Relaxed surfaces of InPO4 (P3121)

Miller indices refer to the conventional cell with roughly a = 5.1 Å, c = 11.6 Å. A slab's termination, or an adsorbate's site, needn't be the most stable one. Unless it was free, the lattice is the bulk crystal's, which may come from another functional.

A (01-12) slab (9 In, 36 O and 9 P atoms), relaxed in r2SCAN with the first 20 atoms held:
54
Lattice="4.9527 0 0 0 14.5425 0 0 0 24.7739" pbc="T T F"
O 3.633 9.218 10.633
O 1.157 11.015 10.677
O 3.681 3.623 11.239
O 0.515 5.235 11.817
O 3.298 12.991 11.752
In 1.382 1.412 12.011
P 3.898 8.724 12.066
O 3.281 7.328 12.266
P 4.586 4.11 12.387
O 0.449 8.599 12.375
In 2.188 11.382 12.387
O 0.449 14.165 12.399
O 3.281 0.893 12.508
P 3.898 14.04 12.708
In 1.382 6.809 12.762
O 0.515 2.986 12.957
O 3.298 9.773 13.022
O 3.681 4.598 13.535
O 1.157 11.749 14.097
O 3.633 13.545 14.14
O 1.063 7.354 7.885
O 2.582 0.413 8.125
O 0.802 10.379 8.329
O 3.438 2.784 8.386
O 1.052 4.998 8.923
O 3.176 6.267 8.917
O 2.878 11.676 8.944
P 1.633 6.421 8.975
O 0.706 12.841 8.981
P 2.941 1.533 9.134
In 3.748 13.516 9.136
P 1.378 11.491 9.216
In 0.138 8.691 9.254
In 4.077 4.435 9.364
O 4.083 0.858 9.97
O 1.753 1.912 10.04
O 1.235 7.191 10.276
O 1.235 1.03 14.498
O 1.753 6.309 14.734
O 4.083 7.363 14.804
In 4.077 3.786 15.41
In 0.138 14.073 15.52
P 2.941 6.688 15.64
In 3.748 9.247 15.638
P 1.378 11.272 15.558
P 1.633 1.8 15.799
O 0.706 9.922 15.793
O 2.878 11.087 15.83
O 3.176 1.954 15.857
O 1.052 3.223 15.851
O 3.438 5.437 16.388
O 0.802 12.385 16.444
O 2.582 7.808 16.649
O 1.063 0.867 16.889
